Relaxed structures from a DFT study of an adlayer of atomic Si on Si-terminated Mo5Si3(110)

They can include metastable forms and reference structures, such as a clean host or a free molecule. Learned potentials proposed many of the starting structures, and made any amorphous part.

A slab (Mo30Si25), relaxed in rev-vdW-DF2 with the first 21 atoms held:
55
Lattice="10.0396 0 0 -0.743 10.012 0 0 0 22.5" pbc="T T F"
Si 9.141 0.834 6
Si 7.344 2.503 6
Si 5.547 4.172 6
Si 3.75 5.84 6
Si 1.953 7.509 6
Si 0.156 9.178 6
Mo 6.842 0.161 7.01
Mo 1.4 1.508 7.01
Mo 3.248 3.498 7.01
Mo 7.846 4.845 7.01
Mo -0.346 6.835 7.01
Mo 4.251 8.183 7.01
Si 4.121 0.834 7.129
Si 0.527 4.172 7.129
Si 6.973 7.509 7.129
Mo 8.93 2.409 8.058
Mo 5.758 2.597 8.058
Mo 5.335 5.746 8.058
Mo 2.164 5.935 8.058
Mo 1.741 9.083 8.058
Mo 8.61 9.272 8.058
Mo 5.005 0.015 9.433
Si 0.782 0.842 9.368
Si 7.47 0.821 9.389
Mo 3.246 1.656 9.433
Mo 1.411 3.36 9.433
Si 3.872 4.171 9.385
Si 7.21 4.178 9.378
Mo -0.355 4.993 9.434
Mo 7.853 6.689 9.419
Si 0.265 7.511 9.389
Si 3.633 7.499 9.378
Mo 6.09 8.327 9.419
Mo 8.936 2.437 10.708
Mo 5.763 2.552 10.743
Mo 5.335 5.745 10.732
Mo 2.119 5.935 10.743
Mo 1.769 9.092 10.708
Mo 8.629 9.293 10.72
Mo 1.438 1.548 11.72
Mo 3.255 3.505 11.743
Mo 7.863 4.828 11.728
Mo 4.233 8.198 11.728
Mo 6.837 0.13 11.764
Mo -0.376 6.828 11.763
Si 6.935 7.468 11.767
Si 4.133 0.829 11.852
Si 0.522 4.183 11.853
Si 9.217 0.917 12.773
Si 7.346 2.5 12.787
Si 5.549 4.168 12.763
Si 3.746 5.842 12.763
Si 1.95 7.511 12.786
Si 0.231 9.259 12.773
Si 8.014 8.632 13.607

A slab (Mo30Si25), relaxed in rev-vdW-DF2 with the first 21 atoms held:
55
Lattice="10.0396 0 0 -0.743 10.012 0 0 0 22.5" pbc="T T F"
Si 9.141 0.834 6
Si 7.344 2.503 6
Si 5.547 4.172 6
Si 3.75 5.84 6
Si 1.953 7.509 6
Si 0.156 9.178 6
Mo 6.842 0.161 7.01
Mo 1.4 1.508 7.01
Mo 3.248 3.498 7.01
Mo 7.846 4.845 7.01
Mo -0.346 6.835 7.01
Mo 4.251 8.183 7.01
Si 4.121 0.834 7.129
Si 0.527 4.172 7.129
Si 6.973 7.509 7.129
Mo 8.93 2.409 8.058
Mo 5.758 2.597 8.058
Mo 5.335 5.746 8.058
Mo 2.164 5.935 8.058
Mo 1.741 9.083 8.058
Mo 8.61 9.272 8.058
Mo 5.006 0.013 9.429
Si 0.78 0.833 9.379
Si 7.469 0.833 9.373
Mo 3.243 1.65 9.424
Mo 1.413 3.349 9.43
Si 3.875 4.166 9.379
Si 7.218 4.199 9.405
Mo 7.856 6.688 9.424
Si 0.252 7.509 9.405
Si 3.627 7.508 9.373
Mo 6.092 8.326 9.426
Mo -0.35 4.986 9.486
Mo 8.947 2.436 10.71
Mo 5.75 2.571 10.706
Mo 5.342 5.743 10.737
Mo 2.138 5.916 10.71
Mo 1.767 9.093 10.706
Mo 8.613 9.266 10.737
Mo 6.848 0.138 11.725
Mo 1.41 1.495 11.739
Mo 3.262 3.49 11.739
Mo 4.274 8.178 11.725
Si 4.125 0.831 11.841
Mo 7.827 4.786 11.848
Mo -0.288 6.859 11.848
Si 6.983 7.5 11.789
Si 0.59 4.113 11.893
Si 9.149 0.852 12.742
Si 7.337 2.449 12.746
Si 3.732 5.832 12.742
Si 2.006 7.52 12.746
Si 5.524 4.146 12.779
Si 0.18 9.202 12.779
Si 9.373 5.28 13.735

A slab (Mo30Si25), relaxed in rev-vdW-DF2 with the first 21 atoms held:
55
Lattice="10.0396 0 0 -0.743 10.012 0 0 0 22.5" pbc="T T F"
Si 9.141 0.834 6
Si 7.344 2.503 6
Si 5.547 4.172 6
Si 3.75 5.84 6
Si 1.953 7.509 6
Si 0.156 9.178 6
Mo 6.842 0.161 7.01
Mo 1.4 1.508 7.01
Mo 3.248 3.498 7.01
Mo 7.846 4.845 7.01
Mo -0.346 6.835 7.01
Mo 4.251 8.183 7.01
Si 4.121 0.834 7.129
Si 0.527 4.172 7.129
Si 6.973 7.509 7.129
Mo 8.93 2.409 8.058
Mo 5.758 2.597 8.058
Mo 5.335 5.746 8.058
Mo 2.164 5.935 8.058
Mo 1.741 9.083 8.058
Mo 8.61 9.272 8.058
Mo 5.002 0.013 9.415
Si 0.751 0.847 9.381
Si 7.472 0.839 9.387
Mo 3.239 1.653 9.433
Mo 1.41 3.359 9.432
Si 3.881 4.166 9.385
Si 7.234 4.151 9.381
Mo -0.349 4.992 9.432
Mo 7.854 6.691 9.432
Si 0.273 7.516 9.384
Si 3.623 7.506 9.379
Mo 6.088 8.327 9.415
Mo 5.358 5.774 10.722
Mo 2.147 5.916 10.742
Mo 1.768 9.108 10.722
Mo 8.935 2.414 10.782
Mo 5.756 2.566 10.751
Mo 8.578 9.267 10.751
Mo 1.46 1.534 11.718
Mo 3.241 3.488 11.738
Mo 7.866 4.906 11.718
Mo -0.355 6.827 11.738
Mo 4.265 8.197 11.739
Mo 6.832 0.149 11.784
Si 4.146 0.83 11.834
Si 0.523 4.168 11.845
Si 6.967 7.532 11.834
Si 5.551 4.194 12.732
Si 0.177 9.183 12.732
Si 9.22 0.861 12.84
Si 7.365 2.584 12.84
Si 3.756 5.847 12.758
Si 1.959 7.516 12.758
Si 7.36 0.718 14.297

A slab (Mo30Si28), relaxed in rev-vdW-DF2 with the first 21 atoms held:
58
Lattice="10.0396 0 0 -0.743 10.012 0 0 0 22.5" pbc="T T F"
Si 9.141 0.834 6
Si 7.344 2.503 6
Si 5.547 4.172 6
Si 3.75 5.84 6
Si 1.953 7.509 6
Si 0.156 9.178 6
Mo 6.842 0.161 7.01
Mo 1.4 1.508 7.01
Mo 3.248 3.498 7.01
Mo 7.846 4.845 7.01
Mo -0.346 6.835 7.01
Mo 4.251 8.183 7.01
Si 4.121 0.834 7.129
Si 0.527 4.172 7.129
Si 6.973 7.509 7.129
Mo 8.93 2.409 8.058
Mo 5.758 2.597 8.058
Mo 5.335 5.746 8.058
Mo 2.164 5.935 8.058
Mo 1.741 9.083 8.058
Mo 8.61 9.272 8.058
Mo 5.008 -0.001 9.428
Si 7.48 0.839 9.383
Si 0.756 0.852 9.417
Mo 3.222 1.657 9.428
Mo 1.408 3.347 9.422
Si 3.878 4.184 9.383
Si 7.217 4.168 9.377
Mo -0.355 4.984 9.426
Mo 7.848 6.69 9.427
Si 0.276 7.505 9.379
Si 3.645 7.492 9.418
Mo 6.085 8.326 9.422
Mo 5.764 2.604 10.741
Mo 1.742 9.084 10.733
Mo 8.953 2.398 10.807
Mo 5.323 5.769 10.808
Mo 2.149 5.912 10.754
Mo 8.588 9.255 10.754
Si 4.148 0.862 11.74
Mo 7.901 4.904 11.704
Mo -0.382 6.796 11.723
Mo 6.817 0.204 11.755
Mo 3.294 3.476 11.755
Si 0.557 4.139 11.801
Si 6.938 7.536 11.801
Mo 1.419 1.453 11.89
Mo 4.195 8.197 11.89
Si 7.382 2.606 12.808
Si 5.648 4.217 12.808
Si 1.893 7.489 12.77
Si 0.14 9.116 12.77
Si 9.13 0.753 12.854
Si 3.669 5.823 12.854
Si 3.088 1.818 13.803
Si 4.436 9.888 13.803
Si 7.298 0.906 14.428
Si 3.958 4.008 14.428

A slab (Mo30Si28), relaxed in rev-vdW-DF2 with the first 21 atoms held:
58
Lattice="10.0396 0 0 -0.743 10.012 0 0 0 22.5" pbc="T T F"
Si 9.141 0.834 6
Si 7.344 2.503 6
Si 5.547 4.172 6
Si 3.75 5.84 6
Si 1.953 7.509 6
Si 0.156 9.178 6
Mo 6.842 0.161 7.01
Mo 1.4 1.508 7.01
Mo 3.248 3.498 7.01
Mo 7.846 4.845 7.01
Mo -0.346 6.835 7.01
Mo 4.251 8.183 7.01
Si 4.121 0.834 7.129
Si 0.527 4.172 7.129
Si 6.973 7.509 7.129
Mo 8.93 2.409 8.058
Mo 5.758 2.597 8.058
Mo 5.335 5.746 8.058
Mo 2.164 5.935 8.058
Mo 1.741 9.083 8.058
Mo 8.61 9.272 8.058
Mo 5.004 0.014 9.438
Si 0.758 0.83 9.371
Si 7.472 0.841 9.39
Mo 1.413 3.346 9.401
Si 3.874 4.166 9.4
Si 7.217 4.154 9.371
Mo -0.362 4.994 9.401
Si 0.273 7.509 9.4
Si 3.625 7.507 9.38
Mo 6.09 8.33 9.438
Mo 3.245 1.656 9.485
Mo 7.856 6.697 9.485
Mo 5.372 5.764 10.739
Mo 2.162 5.933 10.742
Mo 1.756 9.121 10.738
Mo 8.929 2.409 10.757
Mo 5.729 2.592 10.781
Mo 8.606 9.242 10.78
Mo 6.835 0.152 11.732
Mo 1.376 1.492 11.739
Si 0.516 4.16 11.741
Mo 7.831 4.82 11.739
Mo 4.278 8.211 11.722
Mo 3.199 3.541 11.832
Mo -0.299 6.791 11.832
Si 4.155 0.79 11.923
Si 6.926 7.539 11.923
Si 9.134 0.846 12.818
Si 7.357 2.497 12.818
Si 5.455 4.189 12.823
Si 3.757 5.886 12.768
Si 1.998 7.52 12.767
Si 0.18 9.088 12.823
Si 2.893 1.981 13.758
Si 8.205 6.371 13.756
Si 0.902 0.795 14.416
Si 7.171 4.296 14.416

A slab (Mo30Si28), relaxed in rev-vdW-DF2 with the first 21 atoms held:
58
Lattice="10.0396 0 0 -0.743 10.012 0 0 0 22.5" pbc="T T F"
Si 9.141 0.834 6
Si 7.344 2.503 6
Si 5.547 4.172 6
Si 3.75 5.84 6
Si 1.953 7.509 6
Si 0.156 9.178 6
Mo 6.842 0.161 7.01
Mo 1.4 1.508 7.01
Mo 3.248 3.498 7.01
Mo 7.846 4.845 7.01
Mo -0.346 6.835 7.01
Mo 4.251 8.183 7.01
Si 4.121 0.834 7.129
Si 0.527 4.172 7.129
Si 6.973 7.509 7.129
Mo 8.93 2.409 8.058
Mo 5.758 2.597 8.058
Mo 5.335 5.746 8.058
Mo 2.164 5.935 8.058
Mo 1.741 9.083 8.058
Mo 8.61 9.272 8.058
Mo 5.016 0.011 9.411
Si 7.487 0.845 9.385
Si 0.742 0.856 9.416
Mo 3.222 1.668 9.438
Mo 1.404 3.347 9.418
Si 3.846 4.178 9.411
Si 7.239 4.155 9.376
Mo -0.356 4.99 9.43
Mo 7.854 6.688 9.43
Si 0.278 7.491 9.383
Si 3.645 7.521 9.397
Mo 6.094 8.336 9.424
Mo 5.74 2.635 10.739
Mo 5.345 5.776 10.718
Mo 2.206 5.951 10.744
Mo 1.727 9.068 10.704
Mo 8.935 2.386 10.828
Mo 8.603 9.225 10.768
Mo 6.836 0.243 11.749
Si 4.145 0.827 11.708
Si 0.539 4.086 11.749
Mo 7.84 4.928 11.712
Mo -0.392 6.783 11.747
Si 6.932 7.55 11.813
Mo 1.445 1.384 11.851
Mo 3.287 3.503 11.864
Mo 4.219 8.2 11.871
Si 7.349 2.631 12.828
Si 5.572 4.225 12.783
Si 1.968 7.532 12.808
Si 0.144 9.102 12.805
Si 9.127 0.754 12.858
Si 3.829 5.91 12.853
Si 1.563 5.237 13.613
Si 3.175 1.725 13.725
Si 4.424 9.895 13.774
Si 7.276 0.911 14.428

A slab (Mo30Si30), relaxed in rev-vdW-DF2 with the first 21 atoms held:
60
Lattice="10.0396 0 0 -0.743 10.012 0 0 0 22.5" pbc="T T F"
Si 9.141 0.834 6
Si 7.344 2.503 6
Si 5.547 4.172 6
Si 3.75 5.84 6
Si 1.953 7.509 6
Si 0.156 9.178 6
Mo 6.842 0.161 7.01
Mo 1.4 1.508 7.01
Mo 3.248 3.498 7.01
Mo 7.846 4.845 7.01
Mo -0.346 6.835 7.01
Mo 4.251 8.183 7.01
Si 4.121 0.834 7.129
Si 0.527 4.172 7.129
Si 6.973 7.509 7.129
Mo 8.93 2.409 8.058
Mo 5.758 2.597 8.058
Mo 5.335 5.746 8.058
Mo 2.164 5.935 8.058
Mo 1.741 9.083 8.058
Mo 8.61 9.272 8.058
Si 0.771 0.821 9.373
Si 7.476 0.832 9.405
Mo 3.228 1.666 9.414
Si 3.882 4.169 9.405
Si 7.216 4.158 9.373
Mo -0.366 5.004 9.414
Si 0.287 7.506 9.405
Si 3.622 7.495 9.373
Mo 6.08 8.341 9.414
Mo 5.008 0.028 9.475
Mo 1.413 3.365 9.475
Mo 7.859 6.703 9.475
Mo 8.955 2.423 10.753
Mo 5.742 2.611 10.789
Mo 5.361 5.76 10.753
Mo 2.148 5.948 10.789
Mo 1.767 9.098 10.753
Mo 8.594 9.285 10.789
Mo 1.38 1.516 11.739
Mo 7.825 4.853 11.739
Mo 4.231 8.19 11.739
Mo 6.832 0.179 11.836
Mo 3.237 3.516 11.836
Mo -0.357 6.854 11.836
Si 4.053 0.877 11.854
Si 0.459 4.214 11.854
Si 6.904 7.551 11.854
Si 9.073 0.837 12.849
Si 7.387 2.538 12.806
Si 5.479 4.174 12.849
Si 3.793 5.876 12.806
Si 1.884 7.512 12.849
Si 0.199 9.213 12.806
Si 1.708 3.075 13.761
Si 8.153 6.412 13.761
Si 4.559 9.749 13.761
Si 0.754 0.961 14.439
Si 7.199 4.299 14.439
Si 3.604 7.637 14.439

A slab (Mo30Si30), relaxed in rev-vdW-DF2 with the first 21 atoms held:
60
Lattice="10.0396 0 0 -0.743 10.012 0 0 0 22.5" pbc="T T F"
Si 9.141 0.834 6
Si 7.344 2.503 6
Si 5.547 4.172 6
Si 3.75 5.84 6
Si 1.953 7.509 6
Si 0.156 9.178 6
Mo 6.842 0.161 7.01
Mo 1.4 1.508 7.01
Mo 3.248 3.498 7.01
Mo 7.846 4.845 7.01
Mo -0.346 6.835 7.01
Mo 4.251 8.183 7.01
Si 4.121 0.834 7.129
Si 0.527 4.172 7.129
Si 6.973 7.509 7.129
Mo 8.93 2.409 8.058
Mo 5.758 2.597 8.058
Mo 5.335 5.746 8.058
Mo 2.164 5.935 8.058
Mo 1.741 9.083 8.058
Mo 8.61 9.272 8.058
Mo 5.022 0.018 9.427
Si 0.759 0.828 9.384
Si 7.476 0.836 9.421
Mo 3.232 1.674 9.419
Mo 1.414 3.355 9.414
Si 3.87 4.185 9.414
Si 7.22 4.164 9.369
Mo -0.357 4.997 9.404
Si 0.282 7.498 9.392
Si 3.62 7.497 9.387
Mo 6.087 8.339 9.444
Mo 7.858 6.699 9.489
Mo 1.732 9.082 10.737
Mo 8.947 2.414 10.77
Mo 5.768 2.621 10.779
Mo 5.363 5.774 10.763
Mo 2.174 5.925 10.816
Mo 8.571 9.273 10.808
Si 4.099 0.829 11.723
Mo 1.431 1.47 11.749
Mo 7.849 4.839 11.739
Si 0.54 4.147 11.755
Mo -0.356 6.798 11.803
Mo 4.189 8.231 11.758
Mo 6.832 0.222 11.895
Mo 3.263 3.498 11.864
Si 6.883 7.561 11.899
Si 7.408 2.544 12.841
Si 5.497 4.2 12.836
Si 3.81 5.891 12.84
Si 1.869 7.494 12.835
Si 0.131 9.103 12.806
Si 9.18 0.889 12.856
Si 3.056 1.813 13.788
Si 8.172 6.407 13.758
Si 4.394 9.892 13.796
Si 0.959 0.764 14.441
Si 3.557 7.691 14.446
Si 7.188 4.311 14.453

A slab (Mo30Si30), relaxed in rev-vdW-DF2 with the first 21 atoms held:
60
Lattice="10.0396 0 0 -0.743 10.012 0 0 0 22.5" pbc="T T F"
Si 9.141 0.834 6
Si 7.344 2.503 6
Si 5.547 4.172 6
Si 3.75 5.84 6
Si 1.953 7.509 6
Si 0.156 9.178 6
Mo 6.842 0.161 7.01
Mo 1.4 1.508 7.01
Mo 3.248 3.498 7.01
Mo 7.846 4.845 7.01
Mo -0.346 6.835 7.01
Mo 4.251 8.183 7.01
Si 4.121 0.834 7.129
Si 0.527 4.172 7.129
Si 6.973 7.509 7.129
Mo 8.93 2.409 8.058
Mo 5.758 2.597 8.058
Mo 5.335 5.746 8.058
Mo 2.164 5.935 8.058
Mo 1.741 9.083 8.058
Mo 8.61 9.272 8.058
Mo 5.021 0.014 9.427
Si 0.776 0.844 9.372
Si 7.486 0.818 9.417
Mo 3.23 1.673 9.434
Mo 1.405 3.356 9.427
Si 3.844 4.18 9.399
Si 7.219 4.181 9.393
Mo -0.363 4.993 9.43
Si 0.291 7.489 9.395
Si 3.62 7.491 9.38
Mo 6.085 8.342 9.417
Mo 7.865 6.696 9.456
Mo 5.781 2.573 10.741
Mo 5.309 5.723 10.724
Mo 1.751 9.063 10.735
Mo 8.922 2.435 10.761
Mo 2.157 5.931 10.825
Mo 8.617 9.33 10.773
Si 4.103 0.798 11.735
Si 6.828 7.488 11.736
Mo 1.432 1.484 11.76
Si 0.543 4.161 11.773
Mo 7.821 4.843 11.814
Mo -0.402 6.882 11.803
Mo 4.152 8.203 11.758
Mo 6.876 0.154 11.912
Mo 3.296 3.506 11.853
Si 7.314 2.525 12.839
Si 5.558 4.167 12.778
Si 0.232 9.194 12.838
Si 9.221 1.082 12.905
Si 3.828 5.864 12.858
Si 1.851 7.458 12.863
Si 7.89 8.738 13.516
Si 3.122 1.854 13.788
Si 8.172 6.365 13.795
Si 4.398 9.889 13.79
Si 1.026 0.853 14.516
Si 3.575 7.682 14.452

A slab (Mo30Si30), relaxed in rev-vdW-DF2 with the first 21 atoms held:
60
Lattice="10.0396 0 0 -0.743 10.012 0 0 0 22.5" pbc="T T F"
Si 9.141 0.834 6
Si 7.344 2.503 6
Si 5.547 4.172 6
Si 3.75 5.84 6
Si 1.953 7.509 6
Si 0.156 9.178 6
Mo 6.842 0.161 7.01
Mo 1.4 1.508 7.01
Mo 3.248 3.498 7.01
Mo 7.846 4.845 7.01
Mo -0.346 6.835 7.01
Mo 4.251 8.183 7.01
Si 4.121 0.834 7.129
Si 0.527 4.172 7.129
Si 6.973 7.509 7.129
Mo 8.93 2.409 8.058
Mo 5.758 2.597 8.058
Mo 5.335 5.746 8.058
Mo 2.164 5.935 8.058
Mo 1.741 9.083 8.058
Mo 8.61 9.272 8.058
Si 0.769 0.821 9.388
Si 7.47 0.822 9.392
Mo 3.236 1.664 9.443
Mo 1.428 3.355 9.426
Si 3.882 4.173 9.421
Si 7.205 4.164 9.384
Mo -0.361 5.012 9.42
Mo 7.86 6.692 9.414
Si 0.276 7.522 9.414
Si 3.626 7.501 9.37
Mo 6.088 8.334 9.404
Mo 5.007 0.024 9.488
Mo 8.921 2.406 10.737
Mo 5.72 2.598 10.81
Mo 5.354 5.75 10.769
Mo 2.174 5.958 10.779
Mo 1.769 9.112 10.764
Mo 8.62 9.262 10.816
Si 0.505 4.165 11.722
Mo 7.878 4.808 11.749
Mo 4.254 8.175 11.738
Mo 6.834 0.123 11.803
Mo 1.341 1.557 11.759
Si 6.985 7.485 11.755
Si 4.034 0.885 11.898
Mo 3.238 3.558 11.896
Mo -0.332 6.835 11.864
Si 9.058 0.818 12.835
Si 7.321 2.429 12.808
Si 3.813 5.882 12.841
Si 1.902 7.537 12.838
Si 0.216 9.228 12.84
Si 5.586 4.227 12.856
Si 1.541 3.218 13.798
Si 9.506 5.149 13.789
Si 4.579 9.742 13.755
Si 0.707 1.017 14.446
Si 7.404 4.105 14.441
Si 3.594 7.648 14.454

A slab (Mo30Si32), relaxed in rev-vdW-DF2 with the first 21 atoms held:
62
Lattice="10.0396 0 0 -0.743 10.012 0 0 0 22.5" pbc="T T F"
Si 9.141 0.834 6
Si 7.344 2.503 6
Si 5.547 4.172 6
Si 3.75 5.84 6
Si 1.953 7.509 6
Si 0.156 9.178 6
Mo 6.842 0.161 7.01
Mo 1.4 1.508 7.01
Mo 3.248 3.498 7.01
Mo 7.846 4.845 7.01
Mo -0.346 6.835 7.01
Mo 4.251 8.183 7.01
Si 4.121 0.834 7.129
Si 0.527 4.172 7.129
Si 6.973 7.509 7.129
Mo 8.93 2.409 8.058
Mo 5.758 2.597 8.058
Mo 5.335 5.746 8.058
Mo 2.164 5.935 8.058
Mo 1.741 9.083 8.058
Mo 8.61 9.272 8.058
Mo 5.024 0.017 9.434
Si 0.756 0.841 9.379
Si 7.478 0.829 9.419
Mo 3.225 1.667 9.427
Mo 1.416 3.349 9.421
Si 3.868 4.17 9.4
Si 7.205 4.166 9.37
Mo -0.371 4.995 9.418
Mo 7.871 6.694 9.444
Si 0.28 7.493 9.395
Si 3.64 7.504 9.371
Mo 6.087 8.342 9.422
Mo 1.724 9.063 10.739
Mo 8.924 2.414 10.761
Mo 5.76 2.603 10.796
Mo 5.314 5.73 10.758
Mo 2.182 5.961 10.765
Mo 8.627 9.285 10.801
Si 4.099 0.803 11.729
Si 0.485 4.097 11.734
Mo 7.771 4.841 11.742
Si 6.858 7.468 11.742
Mo 1.454 1.431 11.767
Mo 3.241 3.509 11.838
Mo -0.337 6.773 11.839
Mo 4.175 8.234 11.766
Mo 6.91 0.162 11.895
Si 9.236 1.022 12.886
Si 7.381 2.526 12.856
Si 5.473 4.18 12.865
Si 3.842 5.934 12.88
Si 1.919 7.548 12.887
Si 0.172 9.133 12.892
Si 1.545 5.172 13.603
Si 7.838 8.665 13.617
Si 3.138 1.86 13.773
Si 8.315 6.209 13.823
Si 4.453 9.951 13.777
Si 1.053 0.852 14.515
Si 7.138 4.214 14.54
Si 3.637 7.793 14.512

A slab (Mo30Si32), relaxed in rev-vdW-DF2 with the first 21 atoms held:
62
Lattice="10.0396 0 0 -0.743 10.012 0 0 0 22.5" pbc="T T F"
Si 9.141 0.834 6
Si 7.344 2.503 6
Si 5.547 4.172 6
Si 3.75 5.84 6
Si 1.953 7.509 6
Si 0.156 9.178 6
Mo 6.842 0.161 7.01
Mo 1.4 1.508 7.01
Mo 3.248 3.498 7.01
Mo 7.846 4.845 7.01
Mo -0.346 6.835 7.01
Mo 4.251 8.183 7.01
Si 4.121 0.834 7.129
Si 0.527 4.172 7.129
Si 6.973 7.509 7.129
Mo 8.93 2.409 8.058
Mo 5.758 2.597 8.058
Mo 5.335 5.746 8.058
Mo 2.164 5.935 8.058
Mo 1.741 9.083 8.058
Mo 8.61 9.272 8.058
Mo 5.023 0.022 9.434
Si 0.752 0.827 9.374
Si 7.472 0.838 9.438
Mo 3.221 1.668 9.424
Mo 1.411 3.347 9.417
Si 3.868 4.165 9.399
Si 7.213 4.15 9.374
Mo -0.361 4.993 9.418
Mo 7.87 6.673 9.425
Si 0.273 7.502 9.399
Si 3.64 7.524 9.386
Mo 6.095 8.347 9.435
Mo 1.738 9.055 10.75
Mo 8.921 2.401 10.782
Mo 5.759 2.619 10.816
Mo 5.308 5.741 10.751
Mo 2.191 5.963 10.762
Mo 8.63 9.274 10.816
Si 4.103 0.819 11.718
Mo 1.429 1.439 11.738
Si 0.474 4.114 11.743
Mo 7.775 4.867 11.739
Si 6.96 7.489 11.719
Mo 3.203 3.492 11.844
Mo -0.348 6.789 11.845
Mo 4.266 8.199 11.835
Mo 6.876 0.197 11.963
Si 9.199 0.91 12.874
Si 7.415 2.565 12.874
Si 5.454 4.183 12.86
Si 3.796 5.883 12.862
Si 1.992 7.559 12.861
Si 0.173 9.086 12.859
Si 1.514 5.235 13.612
Si 3.027 1.859 13.78
Si 8.076 6.492 13.781
Si 5.037 0.103 13.868
Si 6.176 8.368 13.867
Si 0.954 0.78 14.478
Si 7.152 4.346 14.478
Si 3.91 7.814 14.601

A slab (Mo30Si32), relaxed in rev-vdW-DF2 with the first 21 atoms held:
62
Lattice="10.0396 0 0 -0.743 10.012 0 0 0 22.5" pbc="T T F"
Si 9.141 0.834 6
Si 7.344 2.503 6
Si 5.547 4.172 6
Si 3.75 5.84 6
Si 1.953 7.509 6
Si 0.156 9.178 6
Mo 6.842 0.161 7.01
Mo 1.4 1.508 7.01
Mo 3.248 3.498 7.01
Mo 7.846 4.845 7.01
Mo -0.346 6.835 7.01
Mo 4.251 8.183 7.01
Si 4.121 0.834 7.129
Si 0.527 4.172 7.129
Si 6.973 7.509 7.129
Mo 8.93 2.409 8.058
Mo 5.758 2.597 8.058
Mo 5.335 5.746 8.058
Mo 2.164 5.935 8.058
Mo 1.741 9.083 8.058
Mo 8.61 9.272 8.058
Mo 5.004 0.005 9.434
Si 7.462 0.829 9.369
Si 0.77 0.859 9.401
Mo 1.42 3.354 9.416
Si 3.864 4.19 9.385
Si 7.227 4.162 9.415
Mo -0.358 4.998 9.42
Mo 7.869 6.668 9.407
Si 0.303 7.513 9.389
Si 3.615 7.503 9.394
Mo 6.075 8.327 9.407
Mo 3.229 1.651 9.484
Mo 8.632 9.28 10.738
Mo 8.881 2.382 10.764
Mo 5.728 2.57 10.762
Mo 5.343 5.715 10.784
Mo 2.173 5.968 10.804
Mo 1.757 9.123 10.805
Si 0.575 4.252 11.724
Si 6.996 7.507 11.69
Mo 6.864 0.107 11.758
Mo 1.37 1.581 11.849
Mo 3.298 3.474 11.781
Mo -0.395 6.926 11.768
Mo 4.268 8.133 11.8
Si 4.203 0.777 11.875
Mo 7.871 4.854 11.865
Si 9.147 0.77 12.867
Si 7.237 2.411 12.867
Si 5.633 4.166 12.87
Si 3.713 5.761 12.854
Si 1.927 7.51 12.869
Si 0.195 9.281 12.853
Si 9.545 3.155 13.567
Si 2.977 1.81 13.763
Si 7.973 6.55 13.779
Si 5.989 8.417 13.781
Si 7.471 0.612 14.542
Si 3.926 3.899 14.504
Si 3.827 7.535 14.514
Si 0.034 7.572 14.478

A slab (Mo30Si32), relaxed in rev-vdW-DF2 with the first 21 atoms held:
62
Lattice="10.0396 0 0 -0.743 10.012 0 0 0 22.5" pbc="T T F"
Si 9.141 0.834 6
Si 7.344 2.503 6
Si 5.547 4.172 6
Si 3.75 5.84 6
Si 1.953 7.509 6
Si 0.156 9.178 6
Mo 6.842 0.161 7.01
Mo 1.4 1.508 7.01
Mo 3.248 3.498 7.01
Mo 7.846 4.845 7.01
Mo -0.346 6.835 7.01
Mo 4.251 8.183 7.01
Si 4.121 0.834 7.129
Si 0.527 4.172 7.129
Si 6.973 7.509 7.129
Mo 8.93 2.409 8.058
Mo 5.758 2.597 8.058
Mo 5.335 5.746 8.058
Mo 2.164 5.935 8.058
Mo 1.741 9.083 8.058
Mo 8.61 9.272 8.058
Mo 5.018 0.01 9.422
Si 0.765 0.818 9.373
Si 7.469 0.834 9.434
Mo 3.23 1.666 9.416
Mo 1.417 3.339 9.414
Si 3.87 4.17 9.398
Si 7.209 4.167 9.373
Mo 7.871 6.678 9.423
Si 0.278 7.507 9.407
Si 3.618 7.503 9.391
Mo 6.084 8.338 9.427
Mo -0.353 4.99 9.461
Mo 8.928 2.42 10.785
Mo 5.785 2.614 10.79
Mo 5.31 5.739 10.757
Mo 2.175 5.917 10.818
Mo 1.735 9.048 10.768
Mo 8.618 9.294 10.809
Si 4.102 0.834 11.702
Mo 1.423 1.459 11.731
Si 6.953 7.508 11.71
Mo 3.264 3.478 11.843
Si 0.612 4.078 11.805
Mo 7.836 4.838 11.759
Mo 4.236 8.198 11.798
Mo 6.83 0.156 11.947
Mo -0.373 6.817 11.869
Si 7.367 2.499 12.841
Si 5.538 4.219 12.824
Si 3.774 5.835 12.842
Si 1.931 7.496 12.83
Si 9.176 0.903 12.856
Si 0.172 9.113 12.857
Si 2.985 1.87 13.784
Si 9.662 4.955 13.824
Si 7.928 6.649 13.833
Si 4.897 0.055 13.865
Si 6.048 8.422 13.887
Si 0.91 0.793 14.482
Si 7.325 4.324 14.498
Si 3.769 7.698 14.505
